Relaxed structures: amorphous Al0.6Si0.4O1.03N0.44 on 4H-SiC

The learned potential PET-MAD made the insulator by melting and quenching. DFT then relaxed each cell, the stacks only partly.

A periodic stack with two interfaces, and hydrogen caps where the channel is cut (Al28C120H24N24O56Si139), relaxed in r2SCAN:
391
Lattice="9.2284 5.328 0 -9.2284 5.328 0 0 0 44.6287" pbc="T T T"
Si -6.129 5.333 0.049
Si 6.181 5.356 0.011
Si -4.583 8.006 0.042
Si -4.574 2.666 0.06
Si 9.203 5.317 0.074
Si -3.053 5.357 0.058
C 1.609 4.388 0.549
C -3.033 1.803 0.63
C -0.006 1.788 0.608
C -7.682 4.455 0.646
C -1.481 4.521 0.629
C 4.652 4.452 0.622
C -3.048 7.114 0.637
C 0.065 7.133 0.555
C 3.115 7.084 0.619
C -1.547 9.744 0.633
C -4.58 4.442 0.65
C -6.101 7.095 0.668
Si -3.069 1.779 2.516
Si -0.004 1.781 2.505
Si -4.608 4.441 2.532
Si 1.556 4.426 2.474
Si 4.618 4.443 2.507
Si -1.526 4.457 2.513
Si -6.144 7.102 2.531
Si -3.069 7.106 2.52
Si 0.013 7.113 2.48
Si 3.08 7.093 2.506
Si -1.545 9.757 2.514
Si 1.537 9.767 2.523
C -1.538 0.888 3.142
C 1.538 0.888 3.142
C -6.152 3.552 3.142
C -3.076 3.552 3.142
C 0 3.552 3.142
C 3.076 3.552 3.142
C 6.152 3.552 3.142
C -4.614 6.216 3.142
C -1.538 6.216 3.142
C 1.538 6.216 3.142
C 4.614 6.216 3.142
C 0 8.88 3.142
Si -1.538 0.888 5.036
Si 1.538 0.888 5.036
Si -6.152 3.552 5.036
Si -3.076 3.552 5.036
Si 0 3.552 5.036
Si 3.076 3.552 5.036
Si 6.152 3.552 5.036
Si -4.614 6.216 5.036
Si -1.538 6.216 5.036
Si 1.538 6.216 5.036
Si 4.614 6.216 5.036
Si 0 8.88 5.036
C -3.076 1.776 5.666
C 0 1.776 5.666
C 3.076 1.776 5.666
C -7.69 4.44 5.666
C -4.614 4.44 5.666
C -1.538 4.44 5.666
C 1.538 4.44 5.666
C 4.614 4.44 5.666
C 7.69 4.44 5.666
C -3.076 7.104 5.666
C 0 7.104 5.666
C 3.076 7.104 5.666
Si -3.076 1.776 7.554
Si 0 1.776 7.554
Si 3.076 1.776 7.554
Si -7.69 4.44 7.554
Si -4.614 4.44 7.554
Si -1.538 4.44 7.554
Si 1.538 4.44 7.554
Si 4.614 4.44 7.554
Si 7.69 4.44 7.554
Si -3.076 7.104 7.554
Si 0 7.104 7.554
Si 3.076 7.104 7.554
C 0 0 8.178
C -4.614 2.664 8.178
C -1.538 2.664 8.178
C 1.538 2.664 8.178
C 4.614 2.664 8.178
C -6.152 5.328 8.178
C -3.076 5.328 8.178
C 0 5.328 8.178
C 3.076 5.328 8.178
C 6.152 5.328 8.178
C -1.538 7.992 8.178
C 1.538 7.992 8.178
Si 0 0 10.071
Si -4.614 2.664 10.071
Si -1.538 2.664 10.071
Si 1.538 2.664 10.071
Si 4.614 2.664 10.071
Si -6.152 5.328 10.071
Si -3.076 5.328 10.071
Si 0 5.328 10.071
Si 3.076 5.328 10.071
Si 6.152 5.328 10.071
Si -1.538 7.992 10.071
Si 1.538 7.992 10.071
C -3.076 1.776 10.702
C 0 1.776 10.702
C 3.076 1.776 10.702
C -7.69 4.44 10.702
C -4.614 4.44 10.702
C -1.538 4.44 10.702
C 1.538 4.44 10.702
C 4.614 4.44 10.702
C 7.69 4.44 10.702
C -3.076 7.104 10.702
C 0 7.104 10.702
C 3.076 7.104 10.702
H -3.076 1.776 11.772
H 0 1.776 11.772
H 3.076 1.776 11.772
H -7.69 4.44 11.772
H -4.614 4.44 11.772
H -1.538 4.44 11.772
H 1.538 4.44 11.772
H 4.614 4.44 11.772
H 7.69 4.44 11.772
H -3.076 7.104 11.772
H 0 7.104 11.772
H 3.076 7.104 11.772
H -3.076 1.776 15.632
H 0 1.776 15.632
H 3.076 1.776 15.632
H -7.69 4.44 15.632
H -4.614 4.44 15.632
H -1.538 4.44 15.632
H 1.538 4.44 15.632
H 4.614 4.44 15.632
H 7.69 4.44 15.632
H -3.076 7.104 15.632
H 0 7.104 15.632
H 3.076 7.104 15.632
C -3.076 1.776 16.702
C 0 1.776 16.702
C 3.076 1.776 16.702
C -7.69 4.44 16.702
C -4.614 4.44 16.702
C -1.538 4.44 16.702
C 1.538 4.44 16.702
C 4.614 4.44 16.702
C 7.69 4.44 16.702
C -3.076 7.104 16.702
C 0 7.104 16.702
C 3.076 7.104 16.702
Si 0 0 17.333
Si -4.614 2.664 17.333
Si -1.538 2.664 17.333
Si 1.538 2.664 17.333
Si 4.614 2.664 17.333
Si -6.152 5.328 17.333
Si -3.076 5.328 17.333
Si 0 5.328 17.333
Si 3.076 5.328 17.333
Si 6.152 5.328 17.333
Si -1.538 7.992 17.333
Si 1.538 7.992 17.333
C 0 0 19.227
C -4.614 2.664 19.227
C -1.538 2.664 19.227
C 1.538 2.664 19.227
C 4.614 2.664 19.227
C -6.152 5.328 19.227
C -3.076 5.328 19.227
C 0 5.328 19.227
C 3.076 5.328 19.227
C 6.152 5.328 19.227
C -1.538 7.992 19.227
C 1.538 7.992 19.227
Si -3.076 1.776 19.85
Si 0 1.776 19.85
Si 3.076 1.776 19.85
Si -7.69 4.44 19.85
Si -4.614 4.44 19.85
Si -1.538 4.44 19.85
Si 1.538 4.44 19.85
Si 4.614 4.44 19.85
Si 7.69 4.44 19.85
Si -3.076 7.104 19.85
Si 0 7.104 19.85
Si 3.076 7.104 19.85
C -3.076 1.776 21.738
C 0 1.776 21.738
C 3.076 1.776 21.738
C -7.69 4.44 21.738
C -4.614 4.44 21.738
C -1.538 4.44 21.738
C 1.538 4.44 21.738
C 4.614 4.44 21.738
C 7.69 4.44 21.738
C -3.076 7.104 21.738
C 0 7.104 21.738
C 3.076 7.104 21.738
Si -1.538 0.888 22.368
Si 1.538 0.888 22.368
Si -6.152 3.552 22.368
Si -3.076 3.552 22.368
Si 0 3.552 22.368
Si 3.076 3.552 22.368
Si 6.152 3.552 22.368
Si -4.614 6.216 22.368
Si -1.538 6.216 22.368
Si 1.538 6.216 22.368
Si 4.614 6.216 22.368
Si 0 8.88 22.368
C -1.538 0.888 24.262
C 1.538 0.888 24.262
C -6.152 3.552 24.262
C -3.076 3.552 24.262
C 0 3.552 24.262
C 3.076 3.552 24.262
C 6.152 3.552 24.262
C -4.614 6.216 24.262
C -1.538 6.216 24.262
C 1.538 6.216 24.262
C 4.614 6.216 24.262
C 0 8.88 24.262
Si 7.684 4.446 24.846
Si -3.086 1.786 24.881
Si -0.001 1.761 24.904
Si -4.628 4.435 24.883
Si -1.542 4.432 24.899
Si 1.532 4.438 24.918
Si 4.599 4.437 24.88
Si -6.157 7.097 24.922
Si -3.095 7.113 24.855
Si 0.007 7.099 24.872
Si 3.085 7.111 24.92
Si 1.536 9.762 24.921
C -3.1 1.801 26.742
C 4.564 4.431 26.732
C -4.667 4.46 26.736
C -0.035 1.723 26.807
C -1.578 4.436 26.793
C 1.494 4.441 26.816
C 7.638 4.445 26.751
C -6.193 7.069 26.825
C -3.136 7.14 26.788
C -0.018 7.096 26.797
C 3.082 7.119 26.824
C 1.493 9.729 26.83
Si -1.571 7.99 27.066
Si -3.142 5.35 27.315
Si 6.075 5.36 27.334
Si -1.562 2.639 27.365
Si 1.486 2.637 27.419
Si 3.045 5.337 27.408
Si -4.604 2.734 27.473
Si 4.507 2.698 27.492
Si -6.206 5.278 27.478
Si -0.061 5.323 27.506
Si 1.539 7.952 27.489
Si -0.05 10.581 27.457
O -3.339 5.57 28.912
O -1.561 2.596 29.04
O 1.398 2.562 29.038
N 5.919 5.474 29.003
O -6.22 5.095 29.099
O 3.174 5.298 29.067
O 1.539 7.754 29.096
O -0.275 10.263 29.055
N -4.333 2.989 29.168
N 4.311 2.955 29.201
N -0.158 5.38 29.189
Si 4.61 4.611 29.634
Si -3.942 4.468 29.926
Al 6.146 7.1 29.879
Al 2.706 2.738 30.123
Al -0.948 4.003 30.062
Al 0.822 6.574 30.258
Si -0.203 9.806 30.619
O -2.603 4.13 30.819
Al -6.512 4.394 30.777
O -0.101 8.054 30.968
O -4.834 5.235 31.137
O 4.718 4.721 31.215
O -8.068 5.077 31.186
N 7.522 4.417 31.45
O -2.425 6.945 31.481
O 2.192 3.171 31.677
O -0.457 3.464 31.66
O 1.097 5.587 31.666
N 6.273 6.883 31.666
O 2.947 8.27 31.711
Si -1.466 8.12 31.946
Si 6.07 5.242 32.045
Si 0.983 4.091 32.305
Al -3.616 5.982 32.329
Al -2.261 3.075 32.418
O -3.094 4.537 33.272
Si 2.766 7.921 33.301
N 5.69 4.53 33.564
O -1.364 8.249 33.628
O 1.241 8.302 33.679
O 3.293 6.452 33.768
O -1.659 2.484 33.943
O 0.755 3.977 33.886
N -3.684 6.886 33.928
O -5.573 3.696 34.171
Si -3.01 8.397 34.291
Al 4.321 5.33 34.617
Si -3.104 5.442 34.744
Al 0.031 8.927 34.718
Al -0.673 3.737 34.895
Al -1.882 1.2 35.147
O 8.779 5.296 35.187
N -1.51 5.35 35.304
Si -5.599 4.063 35.75
O 3.732 3.985 35.844
N 5.639 6.079 35.802
O -2.725 8.605 35.86
N -4.268 5.092 36.007
O 2.132 1.749 36.161
N -0.793 2.401 36.237
O -7.249 4.413 36.166
O 0.244 7.906 36.196
Al 0.54 1.003 36.382
Al -0.767 6.351 36.658
N 3.476 7.945 36.767
Si 3.043 2.851 36.947
Al 5.394 4.276 36.949
Si 1.727 8.271 37.002
Si 4.837 6.842 37.137
O 0.696 5.731 37.316
Al -3.823 6.186 37.447
Si -1.372 2.383 37.838
N -4.64 7.831 37.777
O 4.27 5.533 37.892
O -2.077 6.206 37.954
N -3.108 2.251 38.131
N 1.988 3.157 38.308
N -0.389 1.003 38.376
Al 0.759 4.501 38.438
O 6.47 4.29 38.514
O 1.294 8.435 38.511
O -0.92 3.804 38.63
O -6.562 5.601 38.724
O -4.042 5.112 38.931
Al 1.29 1.319 39.193
Al 5.354 3.207 39.35
Al -2.188 4.915 39.389
Al 7.201 5.556 39.528
Si -5.45 5.1 39.746
Al -4.008 2.492 39.807
Al 2.557 3.657 40.011
O 1.378 4.952 40.126
Al 1.511 8.755 40.165
N -5.784 3.527 40.546
O 4.184 3.914 40.538
N 5.585 6.243 40.617
O -3.038 7.58 40.605
O 1.855 2.204 40.685
N -2.89 3.591 40.713
O -1.236 9.494 40.709
N -7.971 5.185 40.913
O -5.302 6.246 40.944
O 0.473 7.529 40.921
O -1.093 1.234 40.968
N -1.346 5.628 40.952
Al -1.327 7.709 41.203
Al 0.448 5.796 41.333
Si 8.919 5.256 41.513
Al -2.547 1.854 41.823
Al 4.724 5.138 41.804
Si -2.105 4.404 41.944
Si -6.962 6.356 41.871
Al -3.912 6.832 41.956
Si -5.918 3.601 42.339
O 3.342 5.321 42.892
O -3.108 5.457 42.942
O -1.621 7.872 42.943
O 1.687 2.074 43.035
O -4.644 2.799 43.01
N -1.717 3.067 42.956
N -6.104 5.21 42.955
O 0.335 5.364 42.994
O 6.118 5.534 42.988
O -4.569 7.991 43.036
O 1.991 8.149 42.967
O 9.016 5.208 43.096
Si 3.146 5.313 44.523
Si 1.587 2.558 44.604
Si -1.518 2.768 44.612
Si 0.113 5.346 44.585
Si -1.516 7.976 44.558
Si 1.628 8.023 44.603

A periodic stack with two interfaces, and hydrogen caps where the channel is cut (Al28C120H24N24O56Si139), relaxed in r2SCAN:
391
Lattice="9.2284 5.328 0 -9.2284 5.328 0 0 0 44.967" pbc="T T T"
Si -4.56 2.65 0.031
Si -1.498 2.649 0
Si 1.562 2.622 0.009
Si 1.497 8.014 -0.003
Si -0.008 5.349 0.098
Si -4.615 7.965 0.068
C 3.081 7.075 0.494
C -3.05 1.763 0.64
C 0.012 1.767 0.645
C -7.673 4.45 0.624
C -4.586 4.413 0.62
C -1.554 4.421 0.615
C 4.599 4.439 0.576
C 7.691 4.439 0.555
C -6.138 7.067 0.628
C 1.519 4.404 0.664
C -3.075 7.089 0.676
C -0.019 7.129 0.661
Si -3.068 1.778 2.527
Si 0.002 1.78 2.522
Si -7.688 4.448 2.504
Si -4.608 4.438 2.51
Si -1.549 4.433 2.511
Si 1.538 4.431 2.525
Si 4.61 4.444 2.497
Si -6.154 7.093 2.511
Si -3.074 7.096 2.532
Si -0.01 7.117 2.523
Si 3.078 7.097 2.475
Si -1.537 9.765 2.489
C -1.538 0.888 3.142
C 1.538 0.888 3.142
C -6.152 3.552 3.142
C -3.076 3.552 3.142
C 0 3.552 3.142
C 3.076 3.552 3.142
C 6.152 3.552 3.142
C -4.614 6.216 3.142
C -1.538 6.216 3.142
C 1.538 6.216 3.142
C 4.614 6.216 3.142
C 0 8.88 3.142
Si -1.538 0.888 5.036
Si 1.538 0.888 5.036
Si -6.152 3.552 5.036
Si -3.076 3.552 5.036
Si 0 3.552 5.036
Si 3.076 3.552 5.036
Si 6.152 3.552 5.036
Si -4.614 6.216 5.036
Si -1.538 6.216 5.036
Si 1.538 6.216 5.036
Si 4.614 6.216 5.036
Si 0 8.88 5.036
C -3.076 1.776 5.666
C 0 1.776 5.666
C 3.076 1.776 5.666
C -7.69 4.44 5.666
C -4.614 4.44 5.666
C -1.538 4.44 5.666
C 1.538 4.44 5.666
C 4.614 4.44 5.666
C 7.69 4.44 5.666
C -3.076 7.104 5.666
C 0 7.104 5.666
C 3.076 7.104 5.666
Si -3.076 1.776 7.554
Si 0 1.776 7.554
Si 3.076 1.776 7.554
Si -7.69 4.44 7.554
Si -4.614 4.44 7.554
Si -1.538 4.44 7.554
Si 1.538 4.44 7.554
Si 4.614 4.44 7.554
Si 7.69 4.44 7.554
Si -3.076 7.104 7.554
Si 0 7.104 7.554
Si 3.076 7.104 7.554
C 0 0 8.178
C -4.614 2.664 8.178
C -1.538 2.664 8.178
C 1.538 2.664 8.178
C 4.614 2.664 8.178
C -6.152 5.328 8.178
C -3.076 5.328 8.178
C 0 5.328 8.178
C 3.076 5.328 8.178
C 6.152 5.328 8.178
C -1.538 7.992 8.178
C 1.538 7.992 8.178
Si 0 0 10.071
Si -4.614 2.664 10.071
Si -1.538 2.664 10.071
Si 1.538 2.664 10.071
Si 4.614 2.664 10.071
Si -6.152 5.328 10.071
Si -3.076 5.328 10.071
Si 0 5.328 10.071
Si 3.076 5.328 10.071
Si 6.152 5.328 10.071
Si -1.538 7.992 10.071
Si 1.538 7.992 10.071
C -3.076 1.776 10.702
C 0 1.776 10.702
C 3.076 1.776 10.702
C -7.69 4.44 10.702
C -4.614 4.44 10.702
C -1.538 4.44 10.702
C 1.538 4.44 10.702
C 4.614 4.44 10.702
C 7.69 4.44 10.702
C -3.076 7.104 10.702
C 0 7.104 10.702
C 3.076 7.104 10.702
H -3.076 1.776 11.772
H 0 1.776 11.772
H 3.076 1.776 11.772
H -7.69 4.44 11.772
H -4.614 4.44 11.772
H -1.538 4.44 11.772
H 1.538 4.44 11.772
H 4.614 4.44 11.772
H 7.69 4.44 11.772
H -3.076 7.104 11.772
H 0 7.104 11.772
H 3.076 7.104 11.772
H -3.076 1.776 15.632
H 0 1.776 15.632
H 3.076 1.776 15.632
H -7.69 4.44 15.632
H -4.614 4.44 15.632
H -1.538 4.44 15.632
H 1.538 4.44 15.632
H 4.614 4.44 15.632
H 7.69 4.44 15.632
H -3.076 7.104 15.632
H 0 7.104 15.632
H 3.076 7.104 15.632
C -3.076 1.776 16.702
C 0 1.776 16.702
C 3.076 1.776 16.702
C -7.69 4.44 16.702
C -4.614 4.44 16.702
C -1.538 4.44 16.702
C 1.538 4.44 16.702
C 4.614 4.44 16.702
C 7.69 4.44 16.702
C -3.076 7.104 16.702
C 0 7.104 16.702
C 3.076 7.104 16.702
Si 0 0 17.333
Si -4.614 2.664 17.333
Si -1.538 2.664 17.333
Si 1.538 2.664 17.333
Si 4.614 2.664 17.333
Si -6.152 5.328 17.333
Si -3.076 5.328 17.333
Si 0 5.328 17.333
Si 3.076 5.328 17.333
Si 6.152 5.328 17.333
Si -1.538 7.992 17.333
Si 1.538 7.992 17.333
C 0 0 19.227
C -4.614 2.664 19.227
C -1.538 2.664 19.227
C 1.538 2.664 19.227
C 4.614 2.664 19.227
C -6.152 5.328 19.227
C -3.076 5.328 19.227
C 0 5.328 19.227
C 3.076 5.328 19.227
C 6.152 5.328 19.227
C -1.538 7.992 19.227
C 1.538 7.992 19.227
Si -3.076 1.776 19.85
Si 0 1.776 19.85
Si 3.076 1.776 19.85
Si -7.69 4.44 19.85
Si -4.614 4.44 19.85
Si -1.538 4.44 19.85
Si 1.538 4.44 19.85
Si 4.614 4.44 19.85
Si 7.69 4.44 19.85
Si -3.076 7.104 19.85
Si 0 7.104 19.85
Si 3.076 7.104 19.85
C -3.076 1.776 21.738
C 0 1.776 21.738
C 3.076 1.776 21.738
C -7.69 4.44 21.738
C -4.614 4.44 21.738
C -1.538 4.44 21.738
C 1.538 4.44 21.738
C 4.614 4.44 21.738
C 7.69 4.44 21.738
C -3.076 7.104 21.738
C 0 7.104 21.738
C 3.076 7.104 21.738
Si -1.538 0.888 22.369
Si 1.538 0.888 22.369
Si -6.152 3.552 22.369
Si -3.076 3.552 22.369
Si 0 3.552 22.369
Si 3.076 3.552 22.369
Si 6.152 3.552 22.369
Si -4.614 6.216 22.369
Si -1.538 6.216 22.369
Si 1.538 6.216 22.369
Si 4.614 6.216 22.369
Si 0 8.88 22.369
C -1.538 0.888 24.262
C 1.538 0.888 24.262
C -6.152 3.552 24.262
C -3.076 3.552 24.262
C 0 3.552 24.262
C 3.076 3.552 24.262
C 6.152 3.552 24.262
C -4.614 6.216 24.262
C -1.538 6.216 24.262
C 1.538 6.216 24.262
C 4.614 6.216 24.262
C 0 8.88 24.262
Si -3.074 1.788 24.88
Si 0.005 1.767 24.864
Si 3.078 1.777 24.904
Si -7.69 4.447 24.885
Si -4.613 4.439 24.88
Si -1.537 4.45 24.894
Si 1.535 4.437 24.914
Si 4.617 4.431 24.939
Si 7.681 4.449 24.891
Si -3.075 7.103 24.909
Si 0 7.106 24.886
Si 3.061 7.099 24.902
C 0.01 1.749 26.733
C -4.608 4.425 26.739
C -3.063 1.817 26.78
C 1.527 4.417 26.824
C -7.687 4.456 26.753
C -1.512 4.457 26.791
C 7.661 4.468 26.781
C -6.144 7.1 26.791
C -3.058 7.089 26.805
C -0.002 7.119 26.754
C 3.045 7.072 26.808
C 4.625 4.415 26.902
Si -1.473 2.689 27.312
Si 4.581 7.991 27.324
Si 1.541 2.62 27.402
Si -6.138 5.315 27.413
Si -3.065 5.297 27.443
Si 0.015 5.374 27.449
Si 6.149 5.393 27.448
Si -1.532 8.012 27.366
Si 1.503 8.025 27.408
Si -0.005 10.642 27.381
Si 3.05 5.282 27.47
Si -4.598 7.915 27.493
O 1.379 2.38 29.033
O -1.13 2.741 28.98
O 4.396 7.84 29.018
O -1.338 8.213 28.988
N -5.949 5.214 29.101
O 2.971 5.156 29.101
O 0.007 5.485 29.066
O 6.122 5.774 29.062
O -4.576 7.56 29.109
N 1.391 8.255 29.121
N -3.133 5.224 29.154
N 9.145 5.343 29.182
Si 0.067 1.666 29.696
Si -0.065 8.966 29.719
Si -4.578 6.02 29.761
Al 2.985 8.914 29.873
Si 5.453 6.929 30.023
Al -2 4.106 30.105
Al 0.159 6.312 30.644
O -2.886 2.706 30.698
Si 3.032 5.344 30.708
O 4.497 6.102 31.013
O -0.115 1.939 31.24
O -0.208 8.196 31.204
O -1.115 5.149 31.266
O -4.713 5.919 31.378
N 1.862 6.407 31.363
N -5.886 3.505 31.642
O 3.2 4.126 31.725
Si -4.945 4.7 32.508
O -2.437 7.171 32.517
Si 2.548 7.556 32.468
Si -0.525 1.371 32.742
O -0.385 10.431 32.668
Al -2.026 5.473 32.774
Al 4.051 4.93 33.036
Al -0.233 8.767 32.998
N -3.406 4.333 33.127
O -1.98 1.796 33.204
O 5.609 4.225 33.238
O 3.745 6.829 33.431
Si -3.037 8.135 33.643
N 1.437 8.233 33.616
O 0.54 2.073 33.747
N -5.915 5.143 33.913
O -0.739 5.367 33.975
Al -2.848 2.938 34.165
O -1.516 8.421 34.428
O 3.194 4.871 34.585
Si 2.229 9.358 34.63
O -4.007 7.354 34.679
Al -5.421 6.458 35.102
Al 0.922 1.525 35.283
Al 3.85 6.574 35.286
O 5.577 7.041 35.405
Si -0.827 4.839 35.472
N -8.031 5.018 35.515
N -1.851 3.537 35.696
O 3.066 8.404 35.908
Al 2.498 4.161 35.97
N 2.494 2.267 36.079
Al -1.489 7.791 36.09
O 0.686 4.414 36.245
Al -2.229 1.995 36.542
O -1.122 6.135 36.454
O -0.511 1.147 36.579
O -4.989 5.669 36.751
O 3.558 5.502 36.866
Si 0.335 10.355 36.934
O -2.964 8.091 37.062
O -0.709 9.1 37.076
Al -5.843 4.188 37.348
Al -4.062 6.875 37.67
Al 2.293 1.738 37.91
Al 0.215 4.375 38.008
O 6.164 6.677 38.035
N -7.638 5.241 38.203
Al 4.666 5.677 38.233
Al -2.168 9.198 38.386
O 1.212 2.946 38.576
O -4.644 3.606 38.575
O -3.087 5.957 38.83
O -5.384 7.435 38.809
N 1.009 5.728 38.925
N -1.344 3.305 39
N 5.377 4.262 39.102
O 8.05 5.233 39.081
Al -2.935 4.248 39.222
O -1.433 7.869 39.282
Al -1.929 1.464 39.507
O 3.668 6.5 39.522
Al 0.441 10.392 39.85
Si 2.304 5.576 40.035
Al 0.227 2.94 40.072
Si 4.413 3.272 40.059
Si -2.437 6.865 40.103
Al 0.107 6.967 40.056
Al 4.445 8.028 40.183
O 0.681 8.771 40.52
O -3.61 4.064 40.832
N 3.032 4.082 40.76
N 0.075 1.281 40.858
N -1.298 6.081 40.943
O 6.089 6.934 40.936
N -3.721 7.54 41.006
O 1.665 6.563 41.182
O -5.846 3.398 41.368
N 0.478 4.021 41.438
Al 1.792 8.208 41.79
Al -0.994 4.856 42.199
Si 1.966 3.919 42.251
Al -4.575 4.398 42.368
Si 0.125 1.691 42.544
Si -2.922 1.727 42.588
Si -3.254 7.191 42.671
N -1.447 2.49 43.125
N -3.114 5.474 43.145
N 1.506 2.536 43.237
O 0.066 0.232 43.332
O -4.145 2.722 43.271
O 2.778 4.956 43.282
O -5.909 5.113 43.311
O 6.09 5.607 43.294
O -1.918 7.941 43.312
O -4.544 7.88 43.403
O 1.323 8.158 43.391
O -0.084 5.467 43.496
Si 3.003 5.246 44.897
Si -6.115 5.286 44.912
Si -3.072 5.344 44.927
Si 6.142 5.333 44.95
Si -1.576 7.976 44.943
Si -9.199 5.333 44.962
